Relaxed structures from a DFT study of randomly placed interstitial C atoms in NiAl (Pm-3m); 11.8 per 100 lattice sites, begun on the site that a DFT search chose

They can include metastable forms, forms that only their symmetry keeps from distorting, and reference structures, such as a clean host or a free molecule. Many lattices were held, and may come from another functional. Learned potentials proposed many of the starting structures, and made any amorphous part.

A periodic cell (106 Al, 25 C and 106 Ni atoms), relaxed in PBEsol with the lattice free:
237
Lattice="-0.0189 -11.7064 6.2036 2.8744 -5.7949 -12.2973 14.2363 2.9156 3.0312" pbc="T T T"
Al 4.306 -7.127 -10.704
Ni 8.714 -5.729 -9.478
Ni 5.782 -8.6 -9.296
Ni 5.965 -5.96 -9.253
Ni 2.682 -8.495 -9.21
Ni 11.242 -6.014 -9.175
Ni 2.562 -5.764 -9.18
Ni 2.81 -11.291 -8.986
C 9.631 -7.393 -8.94
Al 7.587 -7.452 -8.204
Al 7.144 -10.162 -7.992
C 5.923 -4.484 -8.029
Al 12.733 -4.281 -8.038
Al 10.028 -4.124 -7.995
Al 4.179 -7.157 -7.9
Al 12.9 -7.285 -7.849
Al 3.986 -4.287 -7.78
Al 15.609 -4.224 -7.827
Al 4.202 -12.958 -7.705
Al 4.354 -9.96 -7.691
Al 7.719 -4.947 -7.363
Al 10.194 -7.53 -7.061
Ni 11.902 -9.004 -6.57
Ni 14.54 -8.846 -6.587
Ni 5.676 -14.476 -6.54
C 9.858 -11.669 -6.513
Ni 5.768 -8.284 -6.462
Ni 5.569 -5.818 -6.481
Ni 11.287 -5.404 -6.508
Ni 6.098 -3.27 -6.548
Ni 2.75 -14.696 -6.252
Ni 11.784 -11.483 -6.253
C 7.272 -6.826 -6.33
Ni 8.669 -2.906 -6.282
Ni 14.139 -2.854 -6.295
Ni 2.986 -11.376 -6.23
Ni 2.885 -8.586 -6.212
Ni 2.884 -5.79 -6.236
C 6.585 -10.013 -6.054
Ni 14.228 -5.497 -6.112
C 12.785 -4.231 -6.055
Ni 11.451 -2.809 -6.051
Ni 7.997 -11.392 -6.047
Ni 8.134 -8.646 -6.001
Ni 5.539 -11.753 -5.942
Ni 8.88 -6.086 -5.503
Al 10.024 -10.09 -5.328
Al 9.801 -13.118 -5.186
Al 12.488 -6.98 -5.208
Al 4.382 -7.133 -4.762
C 10.692 -6.075 -4.778
Al 4.487 -4.363 -4.785
Al 1.798 -4.241 -4.781
C 5.609 -15.039 -4.735
Al 4.452 -9.723 -4.722
C 5.904 -2.891 -4.652
Al 9.93 -15.897 -4.62
Al 4.197 -13.562 -4.584
Al 6.992 -13.201 -4.599
Al 12.75 -13.24 -4.646
C 4.04 -11.621 -4.577
C 12.708 -11.291 -4.604
Al 15.754 -10.058 -4.577
Al 13.143 -9.399 -4.587
Al 15.539 -7.158 -4.647
Al 15.5 -1.468 -4.587
Al 3.963 -16.176 -4.455
Al 7.294 -4.423 -4.48
Al 9.999 -4.175 -4.475
Al 15.567 -4.243 -4.541
Al 12.756 -1.282 -4.492
Al 7.308 -15.902 -4.279
Al 7.086 -7.303 -4.277
Al 9.903 -7.806 -4.177
Al 7.053 -10.211 -4.132
Al 12.798 -4.062 -4.107
C 10.062 -9.795 -3.39
C 12.983 -7.566 -3.399
C 10.1 -12.843 -3.302
Ni 14.165 -11.529 -3.295
Ni 3.19 -5.777 -3.281
Ni 11.305 -14.339 -3.206
Ni 14.085 -5.93 -3.2
Ni 2.594 -14.719 -3.068
Ni 14.064 -14.557 -3.134
Ni 8.701 -14.193 -3.098
Ni 5.391 -11.673 -3.104
Ni 11.455 -11.436 -3.057
Ni 2.869 -8.385 -3.139
Ni 3.172 -2.915 -3.074
Ni 2.864 -11.748 -2.987
Ni 8.858 -11.415 -3.04
Ni 11.176 -2.599 -3.002
C 1.592 -6.873 -2.926
Ni 11.457 -5.985 -2.927
Ni 5.689 -5.944 -2.941
Ni 8.584 -5.908 -2.899
C 9.527 -1.289 -2.87
Ni 5.771 -14.488 -2.805
Ni 5.544 -8.669 -2.84
Ni 14.534 -8.625 -2.799
Ni 5.888 -3.237 -2.781
Ni 8.358 -8.848 -2.733
Ni 11.602 -8.761 -2.693
Ni 8.626 -3.076 -2.701
Ni 14.143 -2.545 -2.713
Al 1.469 -4.62 -2.189
Al 15.604 -4.327 -1.83
Al 7.487 -0.941 -1.751
Al 15.524 -13.129 -1.696
Al 12.788 -13.086 -1.602
Al 7.136 -12.966 -1.554
Al 15.734 -10.305 -1.607
Al 4.273 -13.138 -1.457
Al 1.449 -10.326 -1.491
Al 13.005 -10.271 -1.471
Al 4.098 -10.116 -1.465
Al 15.869 -7.147 -1.463
Al 4.269 -4.554 -1.504
Al 12.749 -4.423 -1.504
Al 4.623 -1.593 -1.541
Al 6.954 -10.222 -1.418
Al 7.041 -7.369 -1.391
Al 10.004 -7.344 -1.447
Al 12.997 -7.246 -1.351
Al 7.158 -4.754 -1.376
Al 10.027 -4.489 -1.407
C 7.116 -2.785 -1.365
Al 2.091 -1.265 -1.355
Al 9.997 -13.045 -1.318
Al 10.045 -10.167 -1.34
Al 4.072 -7.293 -1.338
Al 12.529 -1.408 -1.322
Al 1.247 -7.413 -1.08
Al 9.96 -1.584 -0.987
C 14.374 -1.575 -0.749
C 1.449 -4.257 -0.246
Ni 2.744 -14.483 -0.091
Ni 8.515 -8.779 -0.053
Ni 11.562 -8.791 -0.072
Ni 14.451 -8.749 -0.132
Ni 2.972 -3.115 -0.084
Ni 0.038 -0.063 -0.126
Ni 2.829 -11.768 0.026
Ni 14.226 -11.839 0.002
Ni 11.512 -11.726 -0.049
Ni 8.5 -11.573 -0.006
Ni 5.563 -11.473 0.034
Ni 5.539 -8.706 0.034
Ni 8.599 -6.008 0.03
Ni 11.486 -5.874 -0.034
Ni 5.697 -3.169 -0.02
Ni 5.577 -5.991 0.071
Ni 14.366 -5.77 0.108
Ni 13.998 -3.283 0.118
Ni 8.43 -3.058 0.109
Ni 14.157 0.16 0.129
Ni 2.677 -5.728 0.163
Ni 11.411 -3.125 0.203
Ni 11.187 0.044 0.202
Ni 5.612 0.181 0.192
Ni 8.498 0 0.254
Ni 2.435 -8.79 0.408
Al 12.942 -10.219 1.215
Al 10.095 -7.421 1.181
Al 7.101 -13.033 1.294
Al 4.22 -1.489 1.302
Al 7.012 -1.538 1.336
Al 4.372 -13.229 1.37
Al 9.92 -13.047 1.378
Al 10.062 -10.205 1.377
Al 7.06 -10.061 1.418
Al 12.932 -7.464 1.402
Al 15.655 -10.22 1.454
Al 4.118 -10.128 1.497
Al 7.092 -7.368 1.497
Al 7.212 -4.658 1.493
Al 9.969 -4.491 1.547
Al 4.237 -4.43 1.507
Al 12.698 -1.429 1.467
C 14.439 1.429 1.543
Al 4.052 -7.296 1.555
Al 9.759 1.428 1.615
Al 12.512 1.435 1.645
Al 1.494 -13.268 1.676
Al 1.354 -10.616 1.677
C 0.804 -8.707 1.696
Al 1.15 -6.811 1.685
Al 12.75 -4.621 1.731
Al 9.904 -1.606 1.664
Al 1.351 -4.095 1.774
Ni 5.669 -11.502 2.684
Ni 8.522 -11.418 2.733
Ni 5.864 -3.301 2.85
Ni 3.058 -11.893 2.931
Ni 8.816 -6.205 2.941
Ni 5.587 -5.914 2.869
Ni 14.253 -2.564 2.886
Ni 14.395 0.098 2.931
Ni 14.341 -11.554 3.016
Ni 11.511 -8.974 2.952
Ni 8.573 -8.82 3.03
Ni 2.521 -8.7 3.036
Ni 5.574 -8.627 3.003
Ni 14.161 -6.299 3.006
Ni 2.715 -5.676 3.014
Ni 11.232 -0.028 2.979
C 12.701 -10.544 3.113
C 10.122 -7.64 3.078
Ni 11.536 -6.297 3.097
Ni 8.388 -2.88 3.06
Ni 11.675 -2.897 3.127
Ni 11.113 -11.711 3.35
Ni 14.116 -9.051 3.268
Al 7.321 -4.629 4.266
Al 10.218 -4.557 4.274
Al 4.182 -10.222 4.413
Al 7.06 -7.358 4.423
C 5.698 -11.649 4.541
Al 7.032 -10.08 4.492
Al 4.152 -7.221 4.455
Al 1.451 -10.327 4.641
Al 12.931 -4.956 4.618
C 13.34 -3.048 4.572
Al 12.761 -1.113 4.574
Al 9.75 -10.37 4.77
Al 12.799 -7.588 4.872
Al 12.627 -10.283 5.026
Al 10.004 -7.474 4.968
Ni 5.519 -8.82 5.942
Ni 8.459 -8.93 6.165
Ni 14.284 -8.973 6.331
Ni 11.398 -5.802 6.308
Ni 11.204 -8.93 6.372
Ni 2.858 -11.2 6.496
Ni 14.17 -6.062 6.453
Al 12.693 -7.427 7.734

A periodic cell (106 Al, 25 C and 106 Ni atoms), relaxed in PBEsol with the lattice free:
237
Lattice="0.0952 -5.7763 12.0734 -8.9458 8.4547 5.86 -12.0597 -8.5144 -3.0387" pbc="T T T"
Ni -11.984 -8.432 -2.929
Al -13.452 -7.015 -1.558
Al -10.601 -7.176 -1.337
C -6.294 -4.571 -0.879
Ni -6.138 -2.666 -0.361
Ni -14.721 -5.572 -0.066
Ni -12.249 -8.584 -0.008
Ni -12.162 -5.675 0.086
Ni -9.167 -2.964 0.091
Ni -9.343 -5.764 0.392
C -4.58 -3.016 0.9
Al -7.105 -4.42 1.019
Al -10.503 -1.222 1.074
Al -7.499 -1.371 1.267
Al -13.55 -4.066 1.44
Al -4.468 -1.103 1.358
Al -10.885 -7.238 1.519
Al -13.591 -7.109 1.461
Al -16.378 -4.117 1.473
Al -10.912 -4.142 1.489
Al -1.496 -1.302 1.461
C -8.921 -4.268 1.735
Ni -5.778 -2.939 2.54
Ni -3.068 -2.869 2.466
Ni -9.017 0.033 2.57
Ni -11.73 0.053 2.574
Ni -9.375 -2.552 2.687
Ni -15.278 0.116 2.705
Ni -14.786 -2.439 2.841
Ni -12.165 -2.416 2.772
Ni -5.998 0.005 2.825
Ni -12.336 -8.705 2.941
Ni -9.34 -8.689 2.881
Ni -9.479 -5.868 2.888
Ni -5.982 -5.701 2.852
Ni -14.967 -5.635 2.914
Ni -2.954 0.111 2.879
Ni -8.793 2.818 2.95
C -4.537 3.04 2.947
Ni -12.234 -5.641 2.968
Ni -17.978 -2.808 3.02
C -13.497 -0.762 3.007
Ni -17.909 -0.043 3.072
Ni -6.308 2.633 3.501
Al -7.824 -4.252 3.697
Al -7.596 -1.508 4
Al -10.464 1.466 4
Al -10.794 -4.014 4.239
Al -4.485 -1.483 4.198
Al -10.748 -10.17 4.338
Al -10.866 -7.253 4.324
Al -13.58 -7.167 4.323
Al -8.011 -7.164 4.26
Al -4.484 -4.333 4.269
Al -13.578 -4.119 4.292
Al -13.432 1.019 4.252
Al -16.335 -4.028 4.388
C -3.103 -2.937 4.373
Al -19.541 -1.473 4.435
Al -1.686 -1.518 4.408
Al -7.85 1.098 4.373
Al -4.277 1.485 4.415
Al -16.452 -1.385 4.548
Al -10.477 -1.165 4.497
Al -10.404 4.094 4.55
Al -13.432 -1.586 4.801
Al -13.226 4.07 4.78
Al -16.654 1.4 4.924
Al -7.579 4.103 5.007
C -6.313 -7.438 5.217
C -6.111 1.506 5.215
Ni -6.287 -5.498 5.279
Ni -6.327 -2.984 5.304
Ni -9.382 -5.631 5.443
Ni -9.03 -2.879 5.403
Ni -12.127 -5.47 5.603
Ni -6.004 -0.374 5.584
Ni -12.177 -8.829 5.75
Ni -9.445 -8.672 5.756
Ni -15.02 -5.377 5.813
Ni -2.99 -0.007 5.827
C -10.442 0.615 5.766
C -14.822 -7.209 5.882
Ni -18.044 -2.896 5.878
Ni -11.837 2.272 5.915
Ni -11.766 5.672 5.912
Ni -14.665 2.276 5.994
Ni -11.817 -11.481 6.114
Ni -14.954 -2.866 6.078
Ni -8.651 -0.256 6.121
Ni -14.887 -0.168 6.097
Ni -18.12 -0.057 6.119
Ni -9.261 2.266 6.061
Ni -5.63 3.096 6.143
Ni -9.039 5.614 6.099
Ni -2.695 -3.355 6.178
Ni -11.775 -2.707 6.245
Ni -12.218 -0.143 6.174
Ni -3.032 -5.707 6.814
Al -7.814 -4.392 6.764
Al -7.205 -7.023 7.033
Al -5.092 -4.207 6.981
Al -10.841 -7.241 7.117
Al -4.387 -1.591 7.145
Al -7.118 1.364 7.193
Al -16.281 -7.15 7.282
C -9.053 -6.157 7.33
Al -20.051 -1.7 7.349
Al -7.065 -1.718 7.321
C -18.142 -1.58 7.304
Al -10.401 3.921 7.313
Al -7.702 -9.834 7.379
Al -10.537 -4.566 7.421
Al -16.506 -4.316 7.394
Al -9.75 -1.889 7.426
Al -1.44 -1.793 7.422
Al -4.281 1.324 7.41
Al -13.187 3.638 7.382
Al -13.555 -7.252 7.47
C -12.161 -5.835 7.531
Al -13.525 -4.316 7.498
Al -16.247 -1.436 7.537
Al -16.502 1.306 7.516
Al -13.317 -10.014 7.56
Al -10.477 -9.977 7.55
Al -7.483 4.109 7.55
Al -13.583 -1.59 7.701
C -11.562 -1.189 7.709
Al -13.55 1.068 7.746
Al -10.458 0.709 7.779
Al -4.327 -7.276 7.908
Al -1.187 -4.453 7.887
C -4.106 -5.198 8.443
Ni -8.988 -7.88 8.501
C -7.208 -4.111 8.607
Ni -3.317 -3.296 8.6
Ni -17.928 -5.809 8.739
Ni -18.137 -2.947 8.709
Ni -8.372 -0.166 8.694
Ni -5.717 2.84 8.745
Ni -9.068 5.554 8.697
Ni -2.867 -0.547 8.779
Ni -11.839 2.392 8.829
Ni -6.336 -8.217 8.871
Ni -11.639 -2.737 8.86
Ni -5.602 -0.238 8.929
Ni -8.997 2.368 8.864
Ni -11.818 -11.439 8.994
Ni -15.166 -5.827 8.979
Ni -5.951 -5.564 8.956
Ni -15.17 -2.957 8.975
Ni -9.061 -11.666 9.058
Ni -14.818 -8.594 9.074
Ni -8.677 -5.395 9.119
Ni -5.809 -2.843 9.122
Ni -8.536 -2.788 9.181
Ni -11.477 -8.618 9.335
Ni -12.164 -0.198 9.327
Ni -2.566 -5.797 9.366
Ni -11.956 -5.237 9.358
Ni -14.936 -0.11 9.384
Al -10.524 4.139 9.954
Al -7.845 -9.706 10.146
C -9.639 -8.578 10.223
Al -6.964 1.336 10.152
Al -7.408 4.053 10.237
Al -19.445 -4.489 10.346
Al -16.742 -4.394 10.286
Al -16.762 -1.487 10.297
C -8.905 0.843 10.305
Al -13.365 -7.088 10.357
Al -13.96 -4.413 10.435
Al -10.152 -1.17 10.36
Al -13.283 -9.942 10.469
Al -16.421 -7.191 10.452
Al -7.495 -6.967 10.52
Al -10.37 -6.726 10.468
Al -10.131 -4.005 10.503
Al -13.37 -1.845 10.482
Al -4.103 -1.622 10.46
Al -7.232 -1.344 10.504
Al -4.354 -7.111 10.61
Al -4.274 -4.342 10.59
C -12.126 -3.658 10.556
Al -10.472 -10.333 10.695
Al -1.28 -4.281 10.683
Al -7.21 -4.17 10.68
Al -13.311 1.409 10.75
Al -10.702 1.586 10.805
Ni -15.422 -2.887 11.647
Ni -5.546 -0.089 11.626
Ni -8.55 2.487 11.665
Ni -18.091 -2.869 11.802
C -10.328 3.451 11.803
Ni -9.028 5.065 11.789
Ni -14.75 -8.473 11.907
Ni -11.964 -8.445 11.918
Ni -18.081 -5.911 11.924
Ni -15.213 -5.745 11.901
Ni -8.745 -5.494 11.925
Ni -11.977 -5.32 11.857
Ni -5.699 -2.824 11.873
Ni -8.795 -2.655 11.943
Ni -5.854 -5.643 12.029
Ni -2.835 -5.572 12.095
Ni -2.742 -2.83 12.116
Ni -11.855 -0.099 12.107
Ni -9.016 -0.014 12.119
Ni -14.55 -0.384 12.214
Ni -11.839 -2.748 12.311
C -13.785 -2.14 12.422
Al -13.445 -6.882 13.123
Al -16.72 -4.341 13.086
Al -7.282 -1.392 13.219
Al -16.498 -7.208 13.431
Al -19.42 -4.448 13.415
Al -10.085 -4.145 13.357
Al -14.034 -3.96 13.369
Al -7.411 1.301 13.447
C -12.102 -4.264 13.518
Al -7.243 -4.225 13.47
Al -4.389 -4.158 13.538
Al -4.289 -1.401 13.521
C -5.83 -0.014 13.499
Al -10.316 -1.457 13.659
Al -10.303 1.194 13.737
Al -13.582 -1.399 14.218
C -16.491 -4.319 15.043
Ni -12.02 -3.012 15.026
C -7.338 -1.613 15.149
Ni -8.786 -0.269 15.192
Ni -8.766 2.599 15.161
Ni -11.773 -0.221 15.32
Ni -6.085 -0.13 15.382
Ni -15.017 -3.109 15.525
Al -10.205 1.246 16.625
Al -7.365 1.297 16.736
